Relaxed point defects in HfSnO4 (P2/c)

Each is one defect in a periodic cell, named by the atoms that it adds and removes. Nearby atoms may have rearranged, and its site needn't be the most stable one. Unless it was free, the lattice is the bulk crystal's, which may come from another functional.

One interstitial H atom (HHf16O64Sn16, charge -3), loosely relaxed in r2SCAN+rVV10:
97
Lattice="9.6418 -5.7189 0.1422 -9.6418 -5.7189 -0.1422 -0.0621 -5.7189 -10.4407" pbc="T T T"
O -6.186 -9.214 -10.179
O -1.39 -14.958 -10.147
O -5.989 -12.057 -10.094
O -1.165 -12.072 -10.068
O 3.675 -12.118 -9.986
O 3.434 -9.235 -10.007
O -1.113 -6.351 -10.02
O -1.377 -9.26 -9.936
Sn -2.527 -13.344 -9.279
Hf -0.048 -16.143 -9.186
Hf -4.879 -10.423 -9.171
Sn 2.357 -13.368 -9.106
Hf -0.041 -10.524 -9.091
Hf 4.756 -10.527 -9.124
Sn 2.356 -7.662 -9.106
Sn -2.4 -7.624 -9.074
O -3.815 -12.069 -8.336
O 6.093 -9.263 -8.279
O 1.06 -6.339 -8.259
O 1.259 -14.935 -8.175
O 1.04 -12.116 -8.226
O -3.537 -9.239 -8.206
O 1.28 -9.237 -8.203
O 5.879 -12.073 -8.141
O -1.392 -13.677 -7.654
O -6.119 -8.017 -7.571
O -5.988 -10.832 -7.496
O -1.141 -5.157 -7.508
O -1.133 -10.881 -7.41
O 3.684 -10.863 -7.373
O -1.316 -7.981 -7.378
O 3.452 -7.971 -7.386
Sn -7.264 -9.542 -6.593
Hf -4.864 -6.713 -6.567
Hf -0.082 -12.613 -6.504
Sn -2.416 -9.595 -6.511
Sn 2.428 -9.563 -6.464
Sn 7.216 -9.537 -6.524
Hf 0.006 -6.662 -6.526
Hf 4.779 -6.721 -6.455
O 5.958 -8.125 -5.757
O -3.752 -10.873 -5.665
O 1.126 -10.843 -5.658
O 5.898 -10.841 -5.651
O -3.524 -7.973 -5.669
O 1.474 -13.57 -5.643
O 1.28 -7.973 -5.62
O 1.067 -5.113 -5.595
O 8.763 -8.966 -5.255
O -1.046 -11.898 -4.947
O -6.121 -9.169 -4.914
O -1.32 -9.16 -4.818
O -5.85 -6.282 -4.829
O -1.152 -6.29 -4.847
O 3.509 -9.182 -4.712
O 3.684 -6.328 -4.741
Hf 0.013 -10.471 -3.987
Sn -7.197 -7.579 -4.018
Sn -2.435 -7.595 -3.955
Hf -4.88 -10.47 -3.923
Sn 2.33 -7.577 -3.895
Hf -0.263 -4.597 -3.949
H -2.455 -4.295 -3.943
Hf 5.042 -10.312 -3.815
Sn 7.206 -7.573 -3.82
O -3.547 -9.16 -3.092
O -3.72 -6.293 -3.064
O 0.98 -6.283 -3.083
O 1.267 -3.465 -3.056
O 1.092 -12.048 -3.028
O 1.253 -9.17 -2.999
O 5.822 -6.175 -2.822
O 5.637 -8.951 -2.357
O -6.149 -7.972 -2.291
O -5.933 -5.113 -2.316
O -1.113 -10.874 -2.246
O -1.343 -7.974 -2.243
O 3.29 -7.845 -2.122
O -1.124 -5.123 -2.118
O 3.649 -5.124 -2.112
O -1.184 -2.411 -2.03
Sn -2.452 -9.597 -1.399
Hf -4.873 -6.665 -1.386
Sn 2.396 -9.543 -1.319
Hf 4.86 -6.903 -1.27
Hf -0.003 -6.716 -1.343
Sn 2.349 -3.846 -1.306
Hf -0.006 -1.008 -1.317
Sn -2.442 -3.814 -1.249
O -3.55 -7.981 -0.533
O 1.123 -10.838 -0.419
O -3.724 -5.157 -0.407
O 5.91 -5.166 -0.36
O 1.095 -5.149 -0.396
O 1.32 -2.258 -0.383
O 1.246 -8.024 -0.337
O -3.473 -2.24 -0.254

One interstitial H atom (HHf16O64Sn16, charge -2, atomic moments summing to 0.9 μB), relaxed in r2SCAN+rVV10:
97
Lattice="9.6418 -5.7189 0.1422 -9.6418 -5.7189 -0.1422 -0.0621 -5.7189 -10.4407" pbc="T T T"
O -6.191 -9.22 -10.173
O -1.397 -14.957 -10.123
O -5.988 -12.063 -10.096
O -1.169 -12.067 -10.066
O 3.688 -12.125 -9.999
O -1.351 -9.238 -9.976
O 3.438 -9.24 -10.008
O -1.114 -6.356 -10.027
Sn -2.524 -13.343 -9.268
Hf -0.042 -16.151 -9.183
Hf -4.885 -10.431 -9.171
Sn 2.357 -13.363 -9.106
Hf -0.045 -10.53 -9.089
Hf 4.758 -10.533 -9.124
Sn 2.357 -7.668 -9.105
Sn -2.404 -7.625 -9.085
O -3.815 -12.075 -8.327
O 1.058 -6.345 -8.257
O 1.264 -14.941 -8.181
O 1.025 -12.125 -8.213
O -3.531 -9.239 -8.229
O 1.276 -9.242 -8.203
O 6.066 -9.239 -8.237
O 5.883 -12.067 -8.145
O -1.399 -13.674 -7.626
O -6.118 -8.02 -7.57
O -5.981 -10.847 -7.483
O -1.137 -5.142 -7.495
O -1.134 -10.883 -7.392
O 3.668 -10.872 -7.381
O -1.319 -7.978 -7.387
O 3.455 -7.984 -7.376
Sn -7.262 -9.543 -6.6
Hf -4.869 -6.714 -6.575
Hf -0.1 -12.599 -6.477
Sn -2.424 -9.582 -6.523
Sn 2.401 -9.58 -6.464
Sn 7.211 -9.534 -6.515
Hf 0 -6.665 -6.524
Hf 4.774 -6.731 -6.454
O -3.759 -10.866 -5.69
O 5.883 -10.823 -5.654
O -3.527 -7.967 -5.67
O 1.459 -13.579 -5.639
O 1.074 -10.855 -5.644
O 6.025 -8.077 -5.611
O 1.274 -7.974 -5.618
O 1.048 -5.093 -5.597
O 8.707 -8.904 -5.179
O -1.116 -11.965 -4.858
O -6.12 -9.179 -4.913
O -1.328 -9.171 -4.821
O -5.857 -6.281 -4.835
O -1.155 -6.281 -4.842
O 3.502 -9.189 -4.729
O 3.684 -6.332 -4.747
Hf -4.856 -10.468 -3.953
Hf -0.011 -10.469 -3.959
Sn -7.196 -7.584 -4.017
Sn -2.434 -7.596 -3.956
H -2.458 -4.245 -3.953
Sn 2.33 -7.583 -3.896
Hf -0.235 -4.607 -3.939
Hf 5.02 -10.321 -3.828
Sn 7.208 -7.642 -3.816
O -3.537 -9.172 -3.09
O -3.715 -6.285 -3.07
O 0.989 -6.282 -3.078
O 1.09 -12.053 -3.023
O 1.253 -9.181 -3.001
O 1.274 -3.471 -3.04
O 5.89 -6.245 -2.915
O 5.697 -8.891 -2.435
O -6.142 -7.973 -2.293
O -5.913 -5.092 -2.314
O -1.107 -10.867 -2.221
O -1.34 -7.967 -2.241
O -1.251 -2.36 -2.162
O 3.307 -7.855 -2.128
O -1.111 -5.104 -2.119
O 3.702 -5.135 -2.125
Sn -2.443 -9.582 -1.387
Hf -4.867 -6.666 -1.387
Sn 2.395 -9.544 -1.313
Hf 4.876 -6.886 -1.297
Hf 0.002 -6.715 -1.335
Sn 2.375 -3.861 -1.305
Sn -2.437 -3.813 -1.255
Hf 0.001 -1.015 -1.316
O -3.548 -7.979 -0.524
O 1.116 -10.85 -0.43
O 1.109 -5.155 -0.389
O 5.912 -5.167 -0.379
O -3.728 -5.142 -0.418
O 1.318 -2.268 -0.392
O 1.246 -8.024 -0.34
O -3.468 -2.237 -0.283

One interstitial H atom (HHf32O128Sn32, charge +1), loosely relaxed in r2SCAN+rVV10:
193
Lattice="-9.5798 0 10.2985 9.7039 0 10.5829 -9.6418 11.4379 -0.1422" pbc="T T T"
Hf -4.816 6.704 1.235
Sn -7.222 9.538 1.199
Hf 0.02 0.991 1.313
Sn -2.402 3.817 1.277
O -3.715 5.103 2.134
O -8.331 7.976 2.108
O -8.529 10.824 2.08
O -3.481 2.229 2.17
O -6.122 9.206 2.924
O -1.287 3.47 2.991
O -5.896 6.329 2.954
O -0.99 0.627 3.094
Hf -9.648 10.368 3.741
Hf -4.797 4.72 3.848
Sn -7.205 7.617 3.81
Sn -2.376 1.896 3.887
O -3.684 0.608 4.745
O -8.518 6.333 4.672
O -3.699 6.328 4.74
O -8.306 9.198 4.719
O -3.468 3.471 4.779
O 1.339 3.469 4.835
O -3.509 9.209 4.776
O 1.356 0.546 4.883
H 2.21 0.069 5.213
O -10.905 7.976 5.44
O -6.095 2.243 5.525
O -6.093 7.964 5.53
O -10.662 10.833 5.475
O -6.054 10.886 5.512
O -1.243 2.224 5.599
O -5.88 5.104 5.561
O -1.055 5.103 5.631
Sn -12.005 9.54 6.342
Sn -7.196 3.817 6.42
Hf -9.612 6.697 6.38
Hf -4.778 0.993 6.453
Sn -2.36 3.816 6.492
Hf -4.775 6.7 6.456
Hf 0.038 6.716 6.524
Sn -7.206 9.469 6.466
Sn -2.382 9.54 6.489
Hf -0.001 0.98 6.601
Hf 4.855 1.021 6.615
Sn 2.446 3.824 6.566
O -13.105 7.965 7.239
O -13.312 10.827 7.207
O -8.287 2.237 7.313
O -8.514 5.1 7.28
O -3.674 5.104 7.35
O -8.292 7.929 7.342
O -8.514 10.808 7.282
O -3.739 10.813 7.312
O -3.452 2.24 7.382
O 1.36 2.225 7.444
O 1.135 5.104 7.42
O -3.468 7.962 7.38
O -6.08 3.473 8.134
O -10.695 6.329 8.096
O -10.9 9.198 8.06
O -5.859 0.61 8.167
O -1.247 3.462 8.204
O -5.863 6.324 8.167
O -1.044 6.328 8.237
O -6.084 9.179 8.155
O -1.273 9.205 8.207
O -1.047 0.609 8.257
O 3.762 0.608 8.308
O 3.56 3.466 8.274
Hf -14.407 10.444 8.917
Sn -7.175 1.894 9.026
Hf -9.601 4.728 8.993
Sn -12.002 7.62 8.958
Hf -9.582 10.421 9.021
Sn -2.365 1.914 9.111
Hf -4.761 4.726 9.059
Hf 0.055 4.732 9.14
Sn -7.168 7.592 9.056
Sn -2.356 7.617 9.093
Hf -4.775 10.45 9.068
Sn 2.46 1.899 9.178
O -13.312 6.328 9.818
O -8.486 0.61 9.901
O -8.28 3.472 9.908
O -8.491 6.317 9.901
O -13.095 9.196 9.853
O -8.267 9.18 9.933
O -3.664 0.611 9.958
O 1.146 0.607 10.032
O -3.451 3.48 10.004
O -3.664 6.332 9.956
O 1.15 6.332 10.036
O -3.457 9.196 9.982
O 5.97 0.607 10.096
O 1.37 3.474 10.064
O 6.192 3.47 10.145
O 1.367 9.197 10.072
O -15.713 7.96 10.61
O -15.491 10.828 10.635
O -10.885 2.234 10.689
O -6.071 2.255 10.742
O -10.675 5.107 10.713
O -10.89 7.968 10.671
O -10.677 10.824 10.715
O -1.249 2.243 10.821
O -5.85 5.127 10.763
O -6.063 7.965 10.759
O -1.252 7.965 10.812
O -5.851 10.828 10.783
O 3.574 2.241 10.889
O -1.03 5.109 10.853
O 3.79 5.103 10.922
O -1.025 10.831 10.874
Sn -7.171 3.853 11.6
Hf -9.58 6.718 11.608
Sn -11.993 9.536 11.572
Sn -7.162 9.541 11.649
Hf -4.752 1 11.661
Sn -2.338 3.821 11.72
Hf -4.743 6.714 11.673
Hf 0.066 6.715 11.748
Sn -2.356 9.536 11.693
Hf 0.066 0.993 11.754
Hf 4.892 0.994 11.82
Sn 2.479 3.819 11.784
O -13.312 10.825 12.436
O -8.246 2.263 12.524
O -8.475 5.115 12.498
O -13.087 7.964 12.465
O -8.258 7.964 12.539
O -8.479 10.828 12.504
O -3.439 2.241 12.609
O -3.639 5.121 12.576
O 1.168 5.112 12.641
O -3.435 7.969 12.607
O -3.639 10.832 12.574
O 1.385 2.242 12.677
O -6.028 3.54 13.306
O -10.663 6.333 13.32
O -10.885 9.197 13.289
O -5.836 0.641 13.385
O -1.232 3.474 13.434
O -5.822 6.348 13.392
O -6.052 9.203 13.362
O -1.233 9.179 13.408
O -1.024 0.61 13.465
O 3.813 0.612 13.534
O 3.592 3.472 13.498
O -1.015 6.332 13.464
Hf -14.385 10.46 14.135
Sn -7.081 2.019 14.189
Hf -9.563 4.74 14.209
Sn -11.978 7.624 14.18
Hf -9.562 10.444 14.219
Sn -2.333 1.897 14.328
Hf -4.717 4.759 14.296
Sn -7.143 7.622 14.254
Sn -2.33 7.61 14.323
Hf -4.733 10.449 14.288
Sn 2.496 1.898 14.394
Hf 0.089 4.726 14.354
O -8.457 6.33 15.111
O -8.244 9.195 15.148
O -3.667 0.613 15.194
O -3.426 3.475 15.218
O -3.634 6.338 15.197
O -3.403 9.203 15.208
O 1.18 0.61 15.255
O 1.4 3.474 15.287
O -6.024 2.267 15.948
O -10.867 7.963 15.894
O -10.651 10.828 15.931
O -1.228 2.237 16.045
O -5.826 5.113 16
O -6.035 7.967 15.97
O -5.814 10.827 16.003
O -1.004 5.106 16.068
Sn -2.315 3.819 16.932
Hf -4.73 6.715 16.911
Sn -7.134 9.541 16.863
Hf 0.097 0.989 16.969
O -8.447 10.826 17.728
O -3.413 2.242 17.834
O -3.626 5.105 17.793
O -8.228 7.962 17.758
O -1.207 3.472 18.648
O -5.809 6.325 18.619
O -6.022 9.193 18.578
O -0.991 0.608 18.687
Hf -9.53 10.446 19.441
Hf -4.704 4.721 19.51
Sn -7.118 7.619 19.474
Sn -2.29 1.9 19.553

One interstitial H atom (HHf32O128Sn32, charge -1), relaxed in r2SCAN+rVV10:
193
Lattice="-9.5798 0 10.2985 9.7039 0 10.5829 -9.6418 11.4379 -0.1422" pbc="T T T"
Hf -4.821 6.696 1.227
Sn -7.222 9.522 1.2
Hf 0.017 0.999 1.294
Sn -2.408 3.818 1.264
O -3.496 2.224 2.139
O -3.735 5.092 2.103
O -8.306 7.955 2.108
O -8.527 10.828 2.055
O -5.934 6.313 2.913
O -6.11 9.202 2.922
O -1.065 0.62 3.012
O -1.295 3.496 2.987
Sn -7.174 7.615 3.838
Hf -9.597 10.466 3.779
Sn -2.392 1.907 3.862
Hf -4.818 4.735 3.853
O -3.751 6.357 4.589
O -3.695 0.616 4.735
O -8.509 6.331 4.673
O -8.295 9.197 4.702
O 1.12 0.63 4.814
O -3.484 3.48 4.767
O 1.326 3.504 4.835
O -3.505 9.162 4.82
O -6.087 2.254 5.516
O -10.918 7.963 5.468
O -6.054 7.985 5.548
O -10.704 10.834 5.482
O -1.28 2.25 5.586
O -1.086 5.136 5.62
O -5.833 5.152 5.573
O -5.884 10.847 5.573
Sn -12.015 9.547 6.346
Hf -4.776 0.999 6.442
Sn -7.15 3.864 6.409
Hf -9.594 6.709 6.382
Sn -7.197 9.542 6.415
Hf 0.027 0.999 6.536
Sn -2.376 3.814 6.484
Hf -4.543 6.815 6.463
Hf -0.108 6.781 6.522
H -2.623 7.03 6.473
Sn -2.38 9.559 6.497
Hf 4.845 1.034 6.611
Sn 2.413 3.856 6.564
O -13.111 7.967 7.231
O -13.327 10.831 7.208
O -8.264 2.269 7.304
O -8.494 5.114 7.281
O -8.297 7.961 7.307
O -8.528 10.831 7.265
O -3.627 10.945 7.331
O -3.461 2.241 7.383
O -3.686 5.096 7.354
O 1.089 5.148 7.401
O 1.348 2.251 7.454
O -3.778 8.4 7.731
O -6.077 3.502 8.146
O -10.688 6.325 8.092
O -10.908 9.198 8.061
O -5.863 0.627 8.165
O -1.051 0.618 8.245
O -1.262 3.484 8.201
O -5.797 6.388 8.152
O -1.242 9.165 8.17
O -6.224 9.294 8.188
O 3.797 0.606 8.311
O 3.545 3.48 8.262
O -1.046 6.367 8.312
Sn -12.006 7.613 8.941
Hf -14.424 10.461 8.916
Sn -7.171 1.921 9.021
Hf -9.587 4.726 8.989
Sn -7.164 7.615 9.009
Hf -4.691 10.336 8.984
Hf -9.578 10.437 8.994
Sn -2.359 1.91 9.109
Hf 0.056 4.74 9.131
Hf -4.778 4.777 9.062
Sn -2.381 7.669 9.142
Sn 2.472 1.88 9.164
O -13.322 6.331 9.801
O -13.106 9.2 9.823
O -8.479 0.616 9.875
O -8.271 3.482 9.927
O -8.477 6.327 9.877
O -3.68 0.62 9.964
O 1.16 0.595 10.037
O -3.452 3.498 9.986
O 1.375 3.474 10.048
O -3.657 6.346 9.992
O 1.163 6.328 10.039
O -8.314 9.158 9.95
O 5.987 0.585 10.075
O 6.197 3.477 10.122
O -3.417 9.232 10.118
O 1.372 9.201 10.055
O -15.716 7.955 10.587
O -15.496 10.825 10.639
O -10.882 2.247 10.666
O -6.07 2.25 10.748
O -10.666 5.108 10.703
O -10.911 7.955 10.657
O -6.066 7.955 10.732
O -10.689 10.832 10.686
O -5.813 10.786 10.74
O -1.249 2.234 10.829
O -5.854 5.129 10.786
O -1.224 7.975 10.842
O 3.575 2.229 10.881
O -1.021 5.103 10.862
O 3.785 5.095 10.901
O -1.005 10.83 10.851
Sn -12.014 9.551 11.531
Sn -7.162 3.835 11.638
Hf -9.568 6.734 11.578
Sn -7.158 9.545 11.629
Hf -4.76 0.994 11.683
Sn -2.345 3.823 11.709
Hf -4.749 6.738 11.697
Hf 4.894 0.945 11.771
Hf 0.067 0.96 11.765
Sn 2.479 3.805 11.773
Hf 0.081 6.705 11.755
Sn -2.3 9.558 11.768
O -13.096 7.972 12.437
O -13.31 10.83 12.434
O -8.255 2.253 12.531
O -8.471 5.126 12.498
O -8.253 7.958 12.539
O -8.496 10.8 12.517
O -3.442 2.247 12.606
O -3.658 5.11 12.577
O 1.166 5.091 12.642
O -3.411 7.955 12.632
O -3.63 10.84 12.598
O 1.379 2.233 12.67
O -10.906 9.225 13.213
O -10.654 6.351 13.292
O -6.022 9.17 13.328
O -5.844 0.615 13.402
O -6.055 3.484 13.351
O -1.239 3.481 13.433
O -5.841 6.332 13.399
O -1.021 0.6 13.47
O 3.801 0.596 13.513
O 3.578 3.471 13.492
O -1.002 6.332 13.472
O -1.208 9.196 13.464
Hf -9.558 4.767 14.209
Sn -11.958 7.647 14.151
Hf -14.387 10.459 14.162
Sn -7.152 1.921 14.253
Sn -2.324 1.899 14.323
Hf -4.739 4.727 14.289
Sn -7.154 7.62 14.258
Sn -2.316 7.609 14.341
Hf -9.605 10.387 14.256
Hf -4.743 10.442 14.278
Sn 2.497 1.889 14.386
Hf 0.095 4.719 14.358
O -8.499 6.371 15.136
O -8.152 9.264 15.102
O -3.65 0.625 15.178
O 1.17 0.614 15.243
O -3.427 3.476 15.217
O -3.635 6.324 15.188
O -3.417 9.197 15.216
O 1.417 3.482 15.293
O -10.634 8.245 15.675
O -10.672 10.898 15.937
O -6.056 2.277 15.963
O -1.21 2.269 16.033
O -5.832 5.119 15.996
O -6.028 7.967 15.962
O -5.805 10.835 16.001
O -0.998 5.116 16.066
Sn -2.309 3.835 16.929
Hf -4.727 6.714 16.894
Sn -7.126 9.544 16.853
Hf 0.115 1.024 16.953
O -8.247 7.963 17.721
O -8.439 10.836 17.707
O -3.414 2.287 17.827
O -3.62 5.122 17.787
O -1.19 3.472 18.64
O -5.815 6.328 18.599
O -6.027 9.197 18.569
O -0.967 0.621 18.679
Sn -7.133 7.617 19.447
Hf -9.516 10.459 19.422
Sn -2.298 1.894 19.531
Hf -4.71 4.717 19.495
